Relaxed surfaces of Zr3NbN4 (Pm-3m)

Miller indices refer to the conventional cell with roughly a = 4.5 Å. A slab's termination, or an adsorbate's site, needn't be the most stable one. Unless it was free, the lattice is the bulk crystal's, which may come from another functional.

A (100) slab (12 N, 3 Nb and 9 Zr atoms), relaxed in r2SCAN with the first 8 atoms held:
24
Lattice="4.5427 0 0 0 4.5427 0 0 0 26.3567" pbc="T T F"
N 0 0 12.043
Zr 2.271 0 12.043
Zr 0 2.271 12.043
N 2.271 2.271 12.043
Nb 0 0 14.314
N 2.271 0 14.314
N 0 2.271 14.314
Zr 2.271 2.271 14.314
N 0 0 7.409
N 2.271 2.271 7.453
Zr 2.271 0 7.613
Zr 0 2.271 7.613
Nb 0 0 9.751
N 2.271 0 9.76
N 0 2.271 9.76
Zr 2.271 2.271 9.789
N 0 0 16.554
Zr 2.271 0 16.584
Zr 0 2.271 16.584
N 2.271 2.271 16.615
Nb 0 0 18.656
Zr 2.271 2.271 18.794
N 2.271 0 18.931
N 0 2.271 18.931

A (310) slab (32 N, 8 Nb and 24 Zr atoms), relaxed in r2SCAN with the first 24 atoms held:
64
Lattice="4.5427 0 0 0 14.3653 0 0 0 25.7739" pbc="T T F"
Nb 0 1.437 11.091
N 2.271 1.437 11.091
Zr 0 8.619 11.091
N 2.271 8.619 11.091
N 0 6.464 11.81
Zr 2.271 6.464 11.81
N 0 13.647 11.81
Zr 2.271 13.647 11.81
Zr 0 4.31 12.528
N 2.271 4.31 12.528
Nb 0 11.492 12.528
N 2.271 11.492 12.528
N 0 2.155 13.246
Zr 2.271 2.155 13.246
N 0 9.337 13.246
Zr 2.271 9.337 13.246
Zr 0 0 13.964
N 2.271 0 13.964
Nb 0 7.183 13.964
N 2.271 7.183 13.964
N 0 5.028 14.683
Zr 2.271 5.028 14.683
N 0 12.21 14.683
Zr 2.271 12.21 14.683
N 0 4.958 7.549
N 0 11.978 7.546
Zr 2.271 11.979 7.616
Zr 2.271 4.945 7.663
N 2.271 2.927 8.197
N 2.271 10.038 8.165
Zr 0 2.899 8.401
Nb 0 10.056 8.517
N 0 0.742 8.832
N 0 7.931 8.859
Zr 2.271 0.842 9.047
Zr 2.271 8.006 9.011
Nb 0 5.965 9.488
N 2.271 5.754 9.624
N 2.271 12.96 9.554
Zr 0 13.081 9.567
Zr 2.271 3.613 10.438
N 0 3.678 10.381
Zr 2.271 10.807 10.413
N 0 10.853 10.449
Nb 0 2.839 15.44
N 2.271 2.844 15.412
Zr 0 10.043 15.392
N 2.271 10.033 15.401
Zr 2.271 0.626 16.222
N 0 0.651 16.198
N 0 7.839 16.174
Zr 2.271 7.803 16.225
Zr 0 5.612 16.741
Nb 0 12.743 16.697
N 2.271 5.704 16.836
N 2.271 12.923 16.844
Zr 2.271 3.572 17.438
Zr 2.271 10.811 17.476
N 0 3.619 17.694
N 0 10.898 17.708
Nb 0 8.879 17.974
Zr 0 1.575 18.124
N 2.271 1.544 18.238
N 2.271 8.769 18.188
